Relaxed structures from a DFT study of Mn at the coincidence interface of Mo(110) with O-terminated α-quartz SiO2(0001)

They can include metastable forms and reference structures, such as a clean host or a free molecule. Learned potentials proposed many of the starting structures, and made any amorphous part.

A slab (MnMo100O72Si30, net moment 6.8 μB), relaxed in r2SCAN with the first 35 atoms held:
203
Lattice="-5.4572 7.7176 0 -11.8239 -5.1451 0 0 0 35.64" pbc="T T F"
Si -12.531 -2.792 15.338
Si -7.523 -2.19 15.453
Si -14.877 1.474 15.468
Si -10.098 1.715 15.466
Si -5.642 1.717 15.479
Si -8.305 5.784 15.452
O -11.284 -2.181 16.149
O -13.486 1.748 16.289
O -7.02 1.66 16.337
O -9.639 5.588 16.342
O -8.462 -3.113 16.423
O -1.855 1.932 16.425
O -6.837 -1.115 16.478
O -10.925 0.724 16.47
O -9.459 2.805 16.505
O -16.039 1.476 16.639
O -4.506 1.902 16.625
O -7.241 6.363 16.605
Mo -7.851 2.904 17.947
Mo -13.236 3.101 17.922
Mo -7.103 0.399 17.982
Mo -1.542 0.508 18.017
Mo -12.432 0.595 17.952
Mo -11.426 -2.147 18.101
Mo -5.852 -2.061 18.081
Mo -5.995 5.548 18.121
Mo -8.857 -2.112 18.238
Mo -9.684 0.322 18.194
Mo -16.141 3.01 18.227
Mo -5.123 3.145 18.238
Mo -2.332 3.076 18.17
Mo -10.656 3.222 18.189
Mo -8.697 5.745 18.187
Mo -15.092 0.411 18.263
Mo -4.177 0.569 18.258
O -3.896 0.279 6.489
O -6.859 4.252 6.54
O -13.826 -0.554 6.607
O -9.4 -0.787 6.693
O -11.231 -4.007 6.812
O -12.03 2.916 6.93
O -3.334 3.76 7.006
O -8.011 1.274 7.312
O -9.921 -3.289 7.412
O -9.964 5.655 7.54
O -5.917 -2.207 7.771
Si -3.979 -0.505 7.881
Si -8.976 0.087 7.99
O -8.263 2.53 7.991
Si -6.903 3.51 7.962
Si -13.98 -1.161 8.092
Si -11.831 3.93 8.136
Si -10.667 -4.454 8.26
O -5.565 2.684 8.343
O -15.461 1.843 8.547
O -13.081 -2.36 8.649
O -2.565 -0.831 8.635
O -10.211 0.739 8.813
O -4.871 0.246 9.017
O -13.191 4.336 8.972
O -8.115 -0.747 9.074
O -10.801 3.3 9.227
O -7.199 4.447 9.26
O -14.23 -0.263 9.403
O -11.47 -4.1 9.622
Si -5.304 1.687 9.577
Si -7.909 5.777 9.805
Si -7.825 -2.076 9.922
Si -15.122 0.989 9.875
Si -10.451 1.889 9.911
Si -12.436 -2.868 10.034
O -9.35 5.401 10.411
O -6.633 1.544 10.462
O -4.184 2.332 10.557
O -4.628 5.588 10.606
O -6.48 -1.937 10.793
O -11.572 -1.732 10.804
O -11.692 1.449 10.853
O -14.29 1.87 10.942
O -9.179 2.039 10.898
O -9.019 -2.291 10.98
O -7.068 6.389 11.047
O -1.716 1.794 11.104
Si -5.053 -2.099 11.479
Si -7.754 1.775 11.565
Si -3.101 2.328 11.736
Si -5.652 6.099 11.738
Si -10.323 -1.902 11.813
Si -12.937 1.744 11.808
O -4.789 -0.743 12.313
O -16.898 2.279 12.417
O -2.978 3.818 12.37
O -7.735 0.442 12.493
O -7.448 3.034 12.538
O -10.475 4.388 12.546
O -12.765 3.137 12.632
O -10.134 -0.535 12.669
O -10.543 -3.064 12.901
O -13.064 0.551 12.898
O -5.825 5.041 12.947
O -3.478 1.389 12.993
Si -13.955 -0.615 13.542
Si -8.803 -0.184 13.513
Si -4.158 0.045 13.538
Si -11.521 3.65 13.52
Si -10.946 -4.453 13.559
Si -6.676 3.884 13.648
O -8.308 -1.535 14.229
O -13.037 -1.718 14.264
O -3.034 -0.808 14.324
O -10.914 2.357 14.259
O -15.162 2.643 14.403
O -5.639 2.991 14.504
O -12.147 -4.182 14.612
O -5.335 0.404 14.606
O -14.887 0.047 14.709
O -8.98 0.844 14.734
O -7.734 4.464 14.745
O -11.862 4.626 14.753
Mo -11.514 1.797 20.228
Mo -8.724 1.763 20.241
Mo -12.398 -3.366 20.339
Mo -9.655 -3.391 20.312
Mo -13.25 -0.811 20.317
Mo -10.595 -0.782 20.33
Mo -7.817 -0.83 20.333
Mo -5.13 -0.787 20.292
Mo -14.178 1.758 20.284
Mo -6.049 1.795 20.291
Mo -3.264 1.769 20.312
Mo -9.64 4.336 20.302
Mo -12.408 4.379 20.335
Mo -6.947 4.357 20.295
Mo -5.145 6.934 20.296
Mo -2.354 -0.796 20.372
Mo -4.183 4.351 20.35
Mo -8.759 -2.072 22.544
Mo -6.006 -2.097 22.535
Mo -15.111 0.493 22.544
Mo -12.378 0.489 22.544
Mo -9.669 0.497 22.514
Mo -6.933 0.482 22.535
Mo -10.555 3.05 22.515
Mo -5.111 3.048 22.548
Mo -13.286 3.061 22.534
Mo -7.843 3.056 22.538
Mo -8.755 5.636 22.548
Mo -11.467 -2.099 22.564
Mo -4.204 0.488 22.557
Mo -1.475 0.485 22.563
Mo -16.021 3.055 22.555
Mo -2.374 3.067 22.566
Mo -6.015 5.62 22.567
Mo -12.383 4.343 24.746
Mo -12.384 -3.372 24.802
Mo -9.655 -3.379 24.784
Mo -13.293 -0.804 24.771
Mo -10.565 -0.803 24.784
Mo -7.838 -0.796 24.751
Mo -5.105 -0.794 24.773
Mo -2.373 -0.789 24.795
Mo -14.205 1.771 24.771
Mo -11.468 1.772 24.759
Mo -8.746 1.777 24.753
Mo -6.013 1.776 24.768
Mo -3.293 1.775 24.784
Mo -9.652 4.348 24.77
Mo -4.198 4.347 24.794
Mo -6.925 4.353 24.761
Mo -5.102 6.92 24.782
Mo -11.484 -2.084 27.043
Mo -8.738 -2.099 27.006
Mo -6.025 -2.078 26.999
Mo -15.106 0.483 26.98
Mo -12.393 0.493 27.004
Mo -9.66 0.475 27.013
Mo -6.923 0.491 26.996
Mo -4.176 0.479 27.045
Mo -1.453 0.507 27.007
Mo -7.826 3.042 27.009
Mo -16.038 3.071 27.04
Mo -13.287 3.054 26.994
Mo -10.57 3.066 27.004
Mo -5.114 3.078 26.986
Mo -2.362 3.052 27.043
Mo -8.753 5.607 26.986
Mo -6.04 5.647 27.042
Mo -9.571 -3.339 29.097
Mo -10.542 -0.778 29.086
Mo -7.81 -0.768 29.128
Mo -5.193 -0.832 29.125
Mo -13.32 -0.691 29.106
Mo -14.169 1.761 29.136
Mo -11.456 1.822 29.125
Mo -8.758 1.765 29.126
Mo -5.989 1.767 29.142
Mo -3.399 1.827 29.092
Mo -12.404 4.343 29.127
Mo -6.901 4.256 29.133
Mo -9.627 4.382 29.11
Mo -5 6.822 29.108
Mn -2.417 -0.852 29.205
Mo -4.222 4.38 29.151

A slab (MnMo100O72Si30, net moment 6.9 μB), relaxed in r2SCAN with the first 35 atoms held:
203
Lattice="-5.4572 7.7176 0 -11.8239 -5.1451 0 0 0 35.64" pbc="T T F"
Si -12.531 -2.792 15.338
Si -7.523 -2.19 15.453
Si -14.877 1.474 15.468
Si -10.098 1.715 15.466
Si -5.642 1.717 15.479
Si -8.305 5.784 15.452
O -11.284 -2.181 16.149
O -13.486 1.748 16.289
O -7.02 1.66 16.337
O -9.639 5.588 16.342
O -8.462 -3.113 16.423
O -1.855 1.932 16.425
O -6.837 -1.115 16.478
O -10.925 0.724 16.47
O -9.459 2.805 16.505
O -16.039 1.476 16.639
O -4.506 1.902 16.625
O -7.241 6.363 16.605
Mo -7.851 2.904 17.947
Mo -13.236 3.101 17.922
Mo -7.103 0.399 17.982
Mo -1.542 0.508 18.017
Mo -12.432 0.595 17.952
Mo -11.426 -2.147 18.101
Mo -5.852 -2.061 18.081
Mo -5.995 5.548 18.121
Mo -8.857 -2.112 18.238
Mo -9.684 0.322 18.194
Mo -16.141 3.01 18.227
Mo -5.123 3.145 18.238
Mo -2.332 3.076 18.17
Mo -10.656 3.222 18.189
Mo -8.697 5.745 18.187
Mo -15.092 0.411 18.263
Mo -4.177 0.569 18.258
O -3.894 0.28 6.488
O -6.854 4.255 6.54
O -13.825 -0.556 6.607
O -9.391 -0.784 6.69
O -11.228 -3.996 6.814
O -12.032 2.92 6.926
O -3.335 3.761 7.005
O -8.002 1.272 7.314
O -9.916 -3.283 7.418
O -9.964 5.657 7.542
O -5.916 -2.206 7.771
Si -3.979 -0.501 7.882
Si -8.97 0.087 7.99
O -8.259 2.53 7.988
Si -6.902 3.513 7.962
Si -13.982 -1.161 8.093
Si -11.831 3.931 8.135
Si -10.664 -4.449 8.262
O -5.564 2.689 8.345
O -15.459 1.847 8.547
O -2.566 -0.827 8.637
O -13.084 -2.359 8.651
O -10.205 0.738 8.813
O -4.872 0.249 9.017
O -13.188 4.334 8.975
O -8.11 -0.748 9.074
O -10.8 3.298 9.222
O -7.202 4.45 9.258
O -14.231 -0.26 9.402
O -11.47 -4.097 9.623
Si -5.306 1.689 9.578
Si -7.911 5.779 9.805
Si -7.825 -2.077 9.924
Si -15.123 0.992 9.874
Si -10.45 1.888 9.91
Si -12.438 -2.867 10.035
O -9.353 5.403 10.409
O -6.638 1.544 10.459
O -4.189 2.332 10.563
O -4.629 5.591 10.604
O -6.483 -1.939 10.8
O -11.576 -1.731 10.808
O -11.695 1.448 10.847
O -14.291 1.871 10.944
O -9.183 2.039 10.9
O -9.024 -2.292 10.975
O -7.07 6.388 11.049
O -1.719 1.793 11.104
Si -5.053 -2.097 11.481
Si -7.756 1.777 11.565
Si -3.103 2.328 11.739
Si -5.653 6.1 11.738
Si -10.325 -1.902 11.813
Si -12.937 1.744 11.807
O -4.789 -0.739 12.312
O -16.9 2.28 12.417
O -2.976 3.819 12.369
O -7.735 0.444 12.494
O -7.447 3.036 12.536
O -10.472 4.391 12.549
O -12.761 3.138 12.629
O -10.133 -0.535 12.669
O -10.542 -3.063 12.902
O -13.062 0.552 12.898
O -5.823 5.041 12.947
O -3.477 1.391 12.997
Si -13.953 -0.614 13.542
Si -8.802 -0.184 13.513
Si -4.158 0.046 13.538
Si -11.52 3.651 13.52
Si -10.946 -4.452 13.559
Si -6.675 3.885 13.647
O -8.306 -1.535 14.227
O -13.036 -1.718 14.264
O -3.034 -0.808 14.324
O -10.912 2.357 14.258
O -15.162 2.643 14.403
O -5.639 2.991 14.503
O -12.146 -4.182 14.612
O -5.335 0.403 14.607
O -14.885 0.047 14.709
O -8.98 0.843 14.735
O -7.734 4.464 14.744
O -11.863 4.625 14.754
Mo -11.515 1.798 20.224
Mo -8.725 1.764 20.244
Mo -12.399 -3.367 20.338
Mo -9.656 -3.392 20.313
Mo -13.25 -0.812 20.319
Mo -10.594 -0.781 20.332
Mo -7.818 -0.833 20.331
Mo -5.132 -0.785 20.293
Mo -14.176 1.759 20.28
Mo -6.051 1.795 20.29
Mo -3.265 1.769 20.312
Mo -9.64 4.335 20.303
Mo -12.405 4.378 20.337
Mo -6.947 4.356 20.297
Mo -4.183 4.353 20.349
Mo -5.144 6.933 20.296
Mo -2.354 -0.798 20.372
Mo -8.758 -2.069 22.545
Mo -6.011 -2.096 22.534
Mo -15.115 0.493 22.546
Mo -12.376 0.493 22.548
Mo -9.673 0.496 22.51
Mo -6.936 0.486 22.54
Mo -5.111 3.048 22.548
Mo -16.014 3.056 22.548
Mo -13.287 3.058 22.535
Mo -10.551 3.052 22.525
Mo -7.843 3.057 22.542
Mo -8.756 5.637 22.542
Mo -11.47 -2.104 22.566
Mo -4.206 0.488 22.554
Mo -1.472 0.485 22.558
Mo -2.373 3.067 22.56
Mo -6.017 5.618 22.571
Mo -12.388 4.345 24.747
Mo -12.377 -3.374 24.791
Mo -9.655 -3.385 24.783
Mo -13.296 -0.803 24.765
Mo -10.56 -0.799 24.788
Mo -7.842 -0.793 24.755
Mo -5.101 -0.801 24.774
Mo -2.379 -0.792 24.792
Mo -14.209 1.772 24.777
Mo -11.473 1.768 24.759
Mo -8.748 1.778 24.768
Mo -6.017 1.778 24.758
Mo -3.292 1.774 24.784
Mo -9.659 4.348 24.765
Mo -4.194 4.34 24.785
Mo -6.933 4.352 24.761
Mo -5.105 6.919 24.788
Mo -11.49 -2.082 27.029
Mo -8.739 -2.102 27.012
Mo -6.027 -2.075 26.992
Mo -15.106 0.475 26.99
Mo -12.39 0.495 27
Mo -9.663 0.482 27.022
Mo -6.917 0.483 27.002
Mo -4.202 0.502 26.99
Mo -1.468 0.496 27.041
Mo -13.291 3.048 26.998
Mo -7.839 3.038 26.986
Mo -2.353 3.046 27.022
Mo -16.047 3.071 27.048
Mo -10.578 3.082 27.008
Mo -5.133 3.079 27.018
Mo -8.719 5.628 27.049
Mo -6.008 5.635 27
Mo -9.599 -3.346 29.085
Mo -7.802 -0.78 29.121
Mo -5.156 -0.822 29.145
Mo -13.307 -0.713 29.112
Mo -10.533 -0.747 29.083
Mo -2.446 -0.749 29.076
Mo -5.949 1.702 29.131
Mo -14.156 1.758 29.131
Mo -11.483 1.807 29.123
Mo -8.728 1.811 29.114
Mo -3.345 1.77 29.108
Mo -9.723 4.346 29.119
Mo -4.152 4.328 29.113
Mo -12.414 4.356 29.145
Mo -5.115 6.784 29.077
Mn -6.943 4.31 29.279

A slab (MnMo100O72Si30, net moment 7.1 μB), relaxed in r2SCAN with the first 35 atoms held:
203
Lattice="-5.4572 7.7176 0 -11.8239 -5.1451 0 0 0 35.64" pbc="T T F"
Si -12.531 -2.792 15.338
Si -7.523 -2.19 15.453
Si -14.877 1.474 15.468
Si -10.098 1.715 15.466
Si -5.642 1.717 15.479
Si -8.305 5.784 15.452
O -11.284 -2.181 16.149
O -13.486 1.748 16.289
O -7.02 1.66 16.337
O -9.639 5.588 16.342
O -8.462 -3.113 16.423
O -1.855 1.932 16.425
O -6.837 -1.115 16.478
O -10.925 0.724 16.47
O -9.459 2.805 16.505
O -16.039 1.476 16.639
O -4.506 1.902 16.625
O -7.241 6.363 16.605
Mo -7.851 2.904 17.947
Mo -13.236 3.101 17.922
Mo -7.103 0.399 17.982
Mo -1.542 0.508 18.017
Mo -12.432 0.595 17.952
Mo -11.426 -2.147 18.101
Mo -5.852 -2.061 18.081
Mo -5.995 5.548 18.121
Mo -8.857 -2.112 18.238
Mo -9.684 0.322 18.194
Mo -16.141 3.01 18.227
Mo -5.123 3.145 18.238
Mo -2.332 3.076 18.17
Mo -10.656 3.222 18.189
Mo -8.697 5.745 18.187
Mo -15.092 0.411 18.263
Mo -4.177 0.569 18.258
O -3.894 0.28 6.488
O -6.86 4.254 6.54
O -13.83 -0.551 6.608
O -9.402 -0.782 6.691
O -11.227 -3.998 6.813
O -12.031 2.914 6.93
O -3.337 3.764 7.008
O -8.003 1.27 7.316
O -9.914 -3.287 7.415
O -9.963 5.654 7.543
O -5.916 -2.209 7.77
Si -3.98 -0.503 7.881
Si -8.975 0.086 7.991
O -8.261 2.528 7.989
Si -6.904 3.512 7.963
Si -13.982 -1.159 8.093
Si -11.831 3.928 8.136
Si -10.665 -4.45 8.261
O -5.565 2.688 8.343
O -15.461 1.845 8.547
O -13.08 -2.356 8.648
O -2.566 -0.828 8.636
O -10.208 0.738 8.816
O -4.873 0.248 9.015
O -13.189 4.33 8.975
O -8.115 -0.752 9.072
O -10.798 3.299 9.225
O -7.204 4.448 9.259
O -14.23 -0.26 9.405
O -11.47 -4.097 9.621
Si -5.306 1.688 9.576
Si -7.911 5.779 9.806
Si -7.827 -2.081 9.923
Si -15.124 0.991 9.875
Si -10.45 1.888 9.912
Si -12.437 -2.865 10.033
O -9.355 5.403 10.41
O -6.638 1.543 10.458
O -4.188 2.332 10.559
O -4.63 5.591 10.605
O -6.485 -1.939 10.798
O -11.574 -1.731 10.807
O -11.695 1.451 10.851
O -14.292 1.873 10.943
O -9.182 2.038 10.902
O -9.025 -2.299 10.975
O -7.071 6.388 11.049
O -1.719 1.795 11.101
Si -5.056 -2.099 11.48
Si -7.754 1.776 11.565
Si -3.103 2.328 11.736
Si -5.654 6.101 11.738
Si -10.324 -1.902 11.812
Si -12.939 1.745 11.808
O -4.793 -0.744 12.315
O -16.899 2.282 12.415
O -2.979 3.817 12.371
O -7.731 0.445 12.495
O -7.444 3.037 12.534
O -10.475 4.386 12.546
O -12.766 3.137 12.632
O -10.13 -0.534 12.665
O -10.544 -3.061 12.904
O -13.065 0.551 12.896
O -5.824 5.044 12.949
O -3.478 1.387 12.993
Si -13.955 -0.615 13.542
Si -8.801 -0.183 13.512
Si -4.159 0.045 13.538
Si -11.522 3.65 13.52
Si -10.946 -4.452 13.559
Si -6.675 3.886 13.647
O -8.308 -1.534 14.229
O -13.037 -1.718 14.264
O -3.034 -0.808 14.324
O -10.916 2.356 14.26
O -15.163 2.643 14.402
O -5.639 2.991 14.503
O -12.147 -4.182 14.612
O -5.335 0.403 14.607
O -14.886 0.047 14.709
O -8.98 0.845 14.733
O -7.734 4.464 14.744
O -11.862 4.628 14.752
Mo -11.514 1.795 20.225
Mo -8.727 1.765 20.242
Mo -12.398 -3.368 20.341
Mo -9.656 -3.388 20.313
Mo -13.251 -0.811 20.319
Mo -10.596 -0.781 20.33
Mo -7.818 -0.828 20.333
Mo -5.13 -0.786 20.291
Mo -14.179 1.76 20.281
Mo -6.05 1.795 20.287
Mo -3.266 1.771 20.313
Mo -9.64 4.336 20.303
Mo -12.407 4.378 20.337
Mo -6.946 4.356 20.296
Mo -4.183 4.353 20.349
Mo -5.143 6.933 20.296
Mo -2.354 -0.795 20.372
Mo -8.763 -2.072 22.545
Mo -6.009 -2.092 22.533
Mo -12.38 0.495 22.547
Mo -9.67 0.498 22.514
Mo -6.936 0.481 22.53
Mo -13.285 3.064 22.529
Mo -10.553 3.054 22.524
Mo -7.838 3.054 22.536
Mo -8.756 5.637 22.54
Mo -11.47 -2.1 22.567
Mo -15.112 0.492 22.551
Mo -4.207 0.491 22.558
Mo -1.474 0.487 22.554
Mo -5.11 3.05 22.556
Mo -16.017 3.052 22.559
Mo -2.374 3.069 22.561
Mo -6.016 5.62 22.567
Mo -12.391 4.34 24.749
Mo -12.386 -3.365 24.8
Mo -9.647 -3.381 24.777
Mo -13.295 -0.803 24.777
Mo -10.564 -0.801 24.784
Mo -7.836 -0.793 24.755
Mo -5.109 -0.796 24.763
Mo -2.372 -0.797 24.796
Mo -14.205 1.77 24.786
Mo -11.475 1.771 24.755
Mo -8.744 1.777 24.755
Mo -6.02 1.782 24.771
Mo -3.286 1.774 24.783
Mo -9.657 4.346 24.756
Mo -4.193 4.343 24.791
Mo -6.932 4.356 24.759
Mo -5.107 6.925 24.778
Mo -11.475 -2.087 27.027
Mo -8.744 -2.097 27.008
Mo -6.017 -2.083 26.998
Mo -15.11 0.502 26.987
Mo -12.381 0.488 27.011
Mo -9.661 0.483 27.014
Mo -6.925 0.489 27.01
Mo -4.199 0.496 27.012
Mo -1.463 0.493 27.022
Mo -16.057 3.082 27.039
Mo -13.291 3.052 27.004
Mo -10.571 3.07 27.002
Mo -7.841 3.061 27.01
Mo -5.12 3.052 26.983
Mo -8.743 5.645 27.008
Mo -5.979 5.615 27.046
Mo -2.379 3.065 27.062
Mo -9.575 -3.343 29.102
Mo -10.527 -0.768 29.088
Mo -7.794 -0.756 29.126
Mo -5.146 -0.847 29.128
Mo -2.401 -0.829 29.088
Mo -13.216 -0.708 29.077
Mo -14.215 1.738 29.103
Mo -3.335 1.683 29.075
Mo -11.459 1.828 29.125
Mo -8.757 1.772 29.131
Mo -5.981 1.804 29.113
Mo -12.413 4.344 29.138
Mo -9.661 4.345 29.139
Mo -7.006 4.332 29.126
Mo -5.148 6.94 29.078
Mn -4.202 4.35 29.258

A slab (MnMo100O72Si30, net moment 7.1 μB), relaxed in r2SCAN with the first 35 atoms held:
203
Lattice="-5.4572 7.7176 0 -11.8239 -5.1451 0 0 0 35.64" pbc="T T F"
Si -12.531 -2.792 15.338
Si -7.523 -2.19 15.453
Si -14.877 1.474 15.468
Si -10.098 1.715 15.466
Si -5.642 1.717 15.479
Si -8.305 5.784 15.452
O -11.284 -2.181 16.149
O -13.486 1.748 16.289
O -7.02 1.66 16.337
O -9.639 5.588 16.342
O -8.462 -3.113 16.423
O -1.855 1.932 16.425
O -6.837 -1.115 16.478
O -10.925 0.724 16.47
O -9.459 2.805 16.505
O -16.039 1.476 16.639
O -4.506 1.902 16.625
O -7.241 6.363 16.605
Mo -7.851 2.904 17.947
Mo -13.236 3.101 17.922
Mo -7.103 0.399 17.982
Mo -1.542 0.508 18.017
Mo -12.432 0.595 17.952
Mo -11.426 -2.147 18.101
Mo -5.852 -2.061 18.081
Mo -5.995 5.548 18.121
Mo -8.857 -2.112 18.238
Mo -9.684 0.322 18.194
Mo -16.141 3.01 18.227
Mo -5.123 3.145 18.238
Mo -2.332 3.076 18.17
Mo -10.656 3.222 18.189
Mo -8.697 5.745 18.187
Mo -15.092 0.411 18.263
Mo -4.177 0.569 18.258
O -3.881 0.286 6.49
O -6.859 4.263 6.544
O -13.828 -0.555 6.609
O -9.39 -0.783 6.691
O -11.231 -4.001 6.814
O -12.017 2.923 6.923
O -3.337 3.763 7.006
O -8.002 1.275 7.315
O -9.92 -3.285 7.417
O -9.956 5.661 7.543
O -5.909 -2.202 7.771
Si -3.972 -0.497 7.883
Si -8.97 0.089 7.99
O -8.26 2.532 7.991
Si -6.903 3.517 7.965
Si -13.984 -1.161 8.094
Si -11.824 3.934 8.133
Si -10.667 -4.45 8.262
O -5.564 2.694 8.345
O -15.46 1.846 8.549
O -2.561 -0.822 8.643
O -13.085 -2.359 8.651
O -10.205 0.74 8.813
O -4.87 0.253 9.013
O -13.184 4.336 8.968
O -8.111 -0.747 9.074
O -10.796 3.301 9.224
O -7.203 4.452 9.263
O -14.233 -0.261 9.404
O -11.473 -4.099 9.623
Si -5.306 1.692 9.577
Si -7.911 5.782 9.81
Si -7.825 -2.078 9.921
Si -15.125 0.991 9.876
Si -10.449 1.89 9.911
Si -12.44 -2.867 10.035
O -9.356 5.406 10.409
O -6.639 1.544 10.456
O -4.19 2.335 10.562
O -4.632 5.592 10.605
O -6.486 -1.938 10.8
O -11.577 -1.732 10.808
O -11.695 1.451 10.847
O -14.292 1.87 10.945
O -9.183 2.039 10.903
O -9.027 -2.299 10.969
O -1.721 1.793 11.104
O -7.073 6.387 11.057
Si -5.056 -2.096 11.481
Si -7.753 1.779 11.565
Si -3.104 2.329 11.739
Si -5.654 6.102 11.741
Si -10.324 -1.903 11.811
Si -12.937 1.744 11.807
O -4.792 -0.74 12.313
O -16.898 2.284 12.415
O -2.978 3.82 12.37
O -7.73 0.449 12.497
O -7.442 3.042 12.531
O -10.474 4.391 12.548
O -12.763 3.136 12.631
O -10.127 -0.534 12.663
O -10.541 -3.06 12.904
O -13.06 0.55 12.896
O -3.479 1.39 12.997
O -5.82 5.046 12.953
Si -13.953 -0.615 13.542
Si -8.8 -0.183 13.512
Si -4.158 0.046 13.539
Si -11.52 3.65 13.52
Si -10.945 -4.451 13.56
Si -6.674 3.887 13.647
O -8.304 -1.534 14.226
O -13.037 -1.719 14.263
O -3.034 -0.809 14.324
O -10.912 2.357 14.258
O -15.162 2.643 14.403
O -5.64 2.99 14.503
O -12.146 -4.182 14.612
O -5.335 0.403 14.608
O -14.884 0.048 14.709
O -8.981 0.842 14.736
O -7.734 4.464 14.744
O -11.863 4.624 14.755
Mo -11.515 1.795 20.226
Mo -8.724 1.765 20.246
Mo -12.399 -3.367 20.341
Mo -9.657 -3.391 20.312
Mo -13.25 -0.811 20.316
Mo -10.594 -0.781 20.329
Mo -7.818 -0.83 20.331
Mo -5.131 -0.786 20.291
Mo -14.176 1.761 20.281
Mo -6.049 1.794 20.289
Mo -3.265 1.77 20.312
Mo -9.641 4.335 20.301
Mo -12.405 4.38 20.338
Mo -6.947 4.357 20.298
Mo -4.182 4.353 20.35
Mo -5.145 6.932 20.296
Mo -2.356 -0.796 20.372
Mo -8.761 -2.069 22.545
Mo -6.013 -2.098 22.53
Mo -15.112 0.492 22.547
Mo -12.375 0.496 22.543
Mo -9.67 0.497 22.515
Mo -6.93 0.48 22.539
Mo -5.111 3.047 22.549
Mo -13.289 3.058 22.532
Mo -10.551 3.057 22.523
Mo -7.841 3.054 22.534
Mo -8.757 5.64 22.546
Mo -11.473 -2.099 22.567
Mo -4.206 0.489 22.562
Mo -1.473 0.487 22.556
Mo -16.017 3.054 22.553
Mo -2.374 3.067 22.568
Mo -6.016 5.619 22.564
Mo -12.378 -3.374 24.796
Mo -9.655 -3.379 24.779
Mo -13.298 -0.801 24.775
Mo -10.568 -0.8 24.785
Mo -7.836 -0.797 24.755
Mo -5.102 -0.793 24.782
Mo -2.37 -0.795 24.79
Mo -14.206 1.772 24.776
Mo -11.477 1.766 24.759
Mo -8.749 1.774 24.752
Mo -6.017 1.781 24.764
Mo -3.288 1.777 24.785
Mo -12.381 4.35 24.751
Mo -9.66 4.345 24.757
Mo -6.925 4.348 24.767
Mo -4.197 4.342 24.783
Mo -5.109 6.927 24.784
Mo -11.483 -2.087 27.031
Mo -8.743 -2.096 27.006
Mo -6.02 -2.082 27.005
Mo -15.117 0.491 26.988
Mo -12.396 0.495 27.012
Mo -9.664 0.475 27.015
Mo -6.929 0.493 27.004
Mo -4.199 0.482 26.991
Mo -7.838 3.048 26.993
Mo -16.042 3.076 27.035
Mo -13.297 3.056 26.996
Mo -10.569 3.068 27.009
Mo -5.091 3.051 27.029
Mo -2.352 3.069 27.014
Mo -8.727 5.625 27.022
Mo -6.006 5.63 26.995
Mo -1.491 0.501 27.062
Mo -9.592 -3.344 29.095
Mo -2.371 -0.934 29.091
Mo -10.526 -0.762 29.084
Mo -7.801 -0.788 29.119
Mo -5.118 -0.777 29.113
Mo -13.34 -0.719 29.089
Mo -14.172 1.775 29.133
Mo -11.494 1.813 29.125
Mo -8.742 1.773 29.138
Mo -6.078 1.786 29.136
Mo -9.65 4.313 29.123
Mo -6.933 4.3 29.147
Mo -12.403 4.374 29.135
Mo -4.252 4.411 29.133
Mo -5.08 6.835 29.108
Mn -3.266 1.749 29.246
